Relaxed surfaces of Zr9S (Fddd)

Miller indices refer to the conventional cell with roughly a = 13.8 Å, b = 13.8 Å, c = 19.1 Å. A slab's termination, or an adsorbate's site, needn't be the most stable one. Unless it was free, the lattice is the bulk crystal's, which may come from another functional.

A (001) slab (8 S and 72 Zr atoms), relaxed in r2SCAN with the first 40 atoms held:
80
Lattice="9.9875 0 0 -0.2122 9.9852 0 0 0 32.1737" pbc="T T F"
Zr 3.138 7.472 11.948
Zr 6.531 7.506 11.948
Zr 9.785 6.072 12.425
Zr -0.116 8.905 12.425
Zr 7.596 0.469 12.914
Zr 2.285 4.523 12.914
Zr -0.053 2.496 13.072
Zr 4.941 2.496 13.485
Zr 2.602 0.469 13.643
Zr 7.279 4.523 13.643
Zr 4.791 6.072 14.132
Zr 4.878 8.905 14.132
Zr 1.538 7.506 14.609
Zr 8.131 7.472 14.609
Zr 9.927 0.313 15.229
Zr -0.046 4.679 15.229
S 2.595 5.201 15.503
S 7.074 9.777 15.503
Zr 7.752 2.443 15.777
Zr 2.129 2.55 15.777
Zr 4.96 0.8 16.397
Zr 4.921 4.193 16.397
Zr 3.419 7.415 16.873
Zr 6.25 7.562 16.873
Zr 7.852 5.108 17.362
Zr 1.818 9.87 17.362
Zr -0.159 7.489 17.52
Zr -0.053 2.496 17.934
Zr 7.958 0.116 18.092
Zr 1.924 4.877 18.092
Zr 3.525 2.423 18.581
Zr 6.356 2.57 18.581
Zr 4.854 5.792 19.057
Zr 4.815 9.186 19.057
Zr 7.646 7.435 19.677
Zr 2.023 7.542 19.677
S 2.701 0.208 19.951
S 7.181 4.784 19.951
Zr 9.821 5.306 20.225
Zr -0.152 9.672 20.225
Zr 0 5.496 7.583
Zr 9.669 9.482 7.583
Zr 8.4 2.411 8.051
Zr 1.482 2.582 8.051
Zr 2.882 0.101 8.62
Zr 7 4.891 8.62
Zr 4.941 2.496 8.773
Zr 2.773 5.083 9.323
Zr 4.835 7.489 9.347
Zr 6.896 9.895 9.323
Zr 8.447 7.313 9.586
Zr 1.222 7.665 9.586
Zr 9.949 0.863 10.14
Zr -0.068 4.129 10.14
Zr 2.78 2.422 10.836
Zr 7.101 2.57 10.836
S 7.636 5.205 11.107
S 2.033 9.772 11.107
Zr 4.937 0.213 11.252
Zr 4.944 4.779 11.252
Zr 1.541 2.483 21.038
Zr 8.34 2.51 21.038
Zr 4.915 1.124 21.383
Zr 4.966 3.869 21.383
Zr 2.512 5.423 21.833
Zr 7.157 9.555 21.833
Zr 4.835 7.489 22.165
Zr 7.377 5.595 22.334
Zr 2.292 9.383 22.334
Zr -0.159 7.489 22.36
Zr 9.855 0.851 23.218
Zr 0.026 4.142 23.218
Zr 3.149 2.466 23.551
Zr 6.732 2.527 23.551
Zr 4.84 5.217 24.101
Zr 4.829 9.761 24.101
Zr 2.386 7.286 24.359
Zr 7.283 7.692 24.359
S 7.597 0.266 24.524
S 2.284 4.727 24.524

A (001) slab (8 S and 72 Zr atoms), relaxed in r2SCAN with the first 42 atoms held:
80
Lattice="9.9875 0 0 -0.2122 9.9852 0 0 0 32.7939" pbc="T T F"
Zr 4.827 5.306 11.948
Zr 4.842 9.672 11.948
S 7.695 0.208 12.222
S 2.187 4.784 12.222
Zr 2.652 7.435 12.497
Zr 7.017 7.542 12.497
Zr 9.848 5.792 13.117
Zr -0.179 9.186 13.117
Zr 8.519 2.423 13.593
Zr 1.362 2.57 13.593
Zr 2.964 0.116 14.082
Zr 6.917 4.877 14.082
Zr 4.941 2.496 14.24
Zr 4.835 7.489 14.654
Zr 2.858 5.108 14.812
Zr 6.811 9.87 14.812
Zr 8.413 7.415 15.3
Zr 1.256 7.562 15.3
Zr 9.954 0.8 15.777
Zr -0.072 4.193 15.777
Zr 2.758 2.443 16.397
Zr 7.123 2.55 16.397
S 7.588 5.201 16.671
S 2.081 9.777 16.671
Zr 4.934 0.313 16.945
Zr 4.948 4.679 16.945
Zr 3.138 7.472 17.565
Zr 6.531 7.506 17.565
Zr 9.785 6.072 18.041
Zr -0.116 8.905 18.041
Zr 7.596 0.469 18.53
Zr 2.285 4.523 18.53
Zr -0.053 2.496 18.688
Zr 4.941 2.496 19.102
Zr 2.602 0.469 19.26
Zr 7.279 4.523 19.26
Zr 4.791 6.072 19.749
Zr 4.878 8.905 19.749
Zr 1.538 7.506 20.225
Zr 8.131 7.472 20.225
Zr 9.927 0.313 20.845
Zr -0.046 4.679 20.845
S 7.266 4.67 7.702
S 2.707 0.203 7.776
Zr 7.481 7.231 7.867
Zr 9.777 5.211 8.113
Zr 0.018 9.545 8.143
Zr 8.227 2.412 8.622
Zr 1.763 2.464 8.673
Zr 4.868 0.914 9.002
Zr 5.036 4.107 9.006
Zr 2.441 5.615 9.779
Zr 7.309 9.382 9.83
Zr 4.94 7.466 9.86
Zr 9.747 7.402 10.199
Zr 7.502 5.347 10.409
Zr 2.165 9.572 10.438
Zr 9.924 1.1 10.79
Zr 0.051 3.894 10.765
Zr 3.353 2.532 11.191
Zr 6.554 2.459 11.168
S 2.659 5.206 21.09
S 7.04 9.761 21.079
Zr 7.671 2.423 21.359
Zr 2.191 2.583 21.405
Zr 4.974 0.863 22.165
Zr 4.907 4.249 22.263
Zr 3.471 7.425 22.454
Zr 6.227 7.614 22.54
Zr 7.834 5.085 22.788
Zr 1.829 9.899 22.875
Zr -0.131 7.468 22.955
Zr 9.865 2.472 23.358
Zr 7.92 0.07 23.543
Zr 1.81 4.969 23.556
Zr 3.364 2.414 24.227
Zr 6.558 2.579 24.221
Zr 4.546 9.287 24.621
Zr 4.588 5.908 24.737
Zr 2.051 7.65 24.993

A (113) slab (12 S and 108 Zr atoms), relaxed in r2SCAN:
120
Lattice="9.9875 0 0 -4.6754 17.421 0 0 0 30.6542" pbc="T T F"
Zr 7.312 8.721 7.958
S 4.881 12.369 8.159
Zr 4.167 14.848 8.274
Zr 1.054 14.997 8.321
Zr 5.062 1.135 8.424
Zr -2.471 12.258 8.416
Zr -0.216 7.158 8.604
Zr 7.286 5.713 8.675
Zr 4.118 3.913 9.038
Zr 0.479 3.955 9.045
Zr -2.309 15.297 9.007
S -0.37 1.521 9.258
Zr 2.573 12.171 9.374
Zr 4.769 7.691 9.457
Zr 2.648 17.406 9.6
Zr 2.348 1.34 9.836
Zr -0.417 10.184 9.807
Zr 5.548 10.41 9.779
Zr 7.364 3 9.954
Zr 2.259 6.298 10.248
Zr -0.43 13.374 10.271
Zr -4.428 16.591 10.507
Zr 5.532 13.527 10.6
Zr -0.167 16.575 10.703
Zr 7.504 7.978 10.771
Zr 2.648 14.753 10.898
S 0.172 7.837 11.031
Zr -0.916 5.269 11.217
Zr 5.565 5.3 11.193
Zr 2.461 9.11 11.287
Zr 4.93 2.023 11.394
Zr 2.359 3.902 11.581
Zr -2.43 11.475 11.703
Zr -0.183 2.2 11.829
Zr 3.891 11.671 12.228
Zr 1.177 11.785 12.206
Zr -2.358 15.045 12.284
S 0.371 14.572 12.408
Zr 5.426 9.006 12.597
Zr 7.31 0.379 12.705
Zr 2.227 0.628 12.914
Zr -0.47 9.518 13.069
Zr 7.26 3.412 13.241
S 4.557 3.944 13.246
Zr 0.873 6.636 13.293
Zr 3.798 6.561 13.265
Zr 4.933 15.972 13.438
Zr 7.393 6.886 13.936
Zr 2.488 14.442 13.938
Zr -0.8 12.938 14.139
Zr 5.759 12.939 14.143
Zr 2.406 9.149 14.333
Zr -0.112 16.421 14.301
Zr 2.267 3.542 14.602
S 4.707 10.514 14.65
Zr 9.461 1.755 14.893
Zr 5.115 1.851 14.873
Zr -2.616 10.218 15.036
Zr -0.683 4.833 15.101
Zr 2.555 11.992 15.283
Zr -2.555 15.271 15.371
Zr 5.358 5.008 15.554
Zr 2.616 17.044 15.618
Zr -0.44 7.99 15.781
Zr 5.202 8.086 15.761
S 5.281 16.748 16.004
Zr 2.408 6.299 16.052
Zr 2.269 0.692 16.321
Zr 0.112 10.842 16.353
Zr 0.8 14.324 16.515
Zr 4.229 14.323 16.512
Zr 7.27 2.955 16.719
Zr -2.488 12.82 16.716
Zr 5.055 11.29 17.216
Zr 3.803 3.205 17.361
Zr 0.877 3.28 17.389
S 0.119 5.897 17.408
Zr 7.403 6.429 17.413
Zr 5.145 0.323 17.585
Zr 2.449 9.213 17.74
Zr 7.353 9.462 17.949
Zr 9.237 0.835 18.057
S -0.371 12.69 18.246
Zr 2.358 12.217 18.37
Zr -1.177 15.477 18.448
Zr -3.891 15.591 18.426
Zr 4.859 7.641 18.825
Zr 2.43 15.788 18.951
Zr 2.317 5.939 19.073
Zr -0.254 7.818 19.26
Zr 2.214 0.731 19.367
Zr 5.592 4.572 19.437
Zr -0.889 4.541 19.461
S 4.503 2.004 19.623
Zr -2.648 12.509 19.756
Zr 7.159 1.863 19.883
Zr 0.167 10.687 19.951
Zr 4.428 10.671 20.147
Zr 4.455 13.735 20.054
Zr 2.416 3.543 20.407
Zr 0.43 13.888 20.383
Zr 7.299 6.841 20.701
Zr 2.328 8.501 20.818
Zr 0.417 17.078 20.847
Zr 4.439 16.852 20.875
Zr 7.34 9.856 21.054
Zr -0.094 2.151 21.197
Zr -2.573 15.091 21.28
S 5.046 8.32 21.396
Zr 0.557 5.928 21.616
Zr 4.197 5.886 21.609
Zr 2.309 11.965 21.647
Zr 7.377 4.128 21.979
Zr 4.891 2.683 22.05
Zr -0.387 8.706 22.23
Zr 2.471 15.004 22.238
Zr -1.054 12.265 22.333
Zr 5.82 12.414 22.38
S 5.106 14.893 22.495
Zr 7.351 1.12 22.696
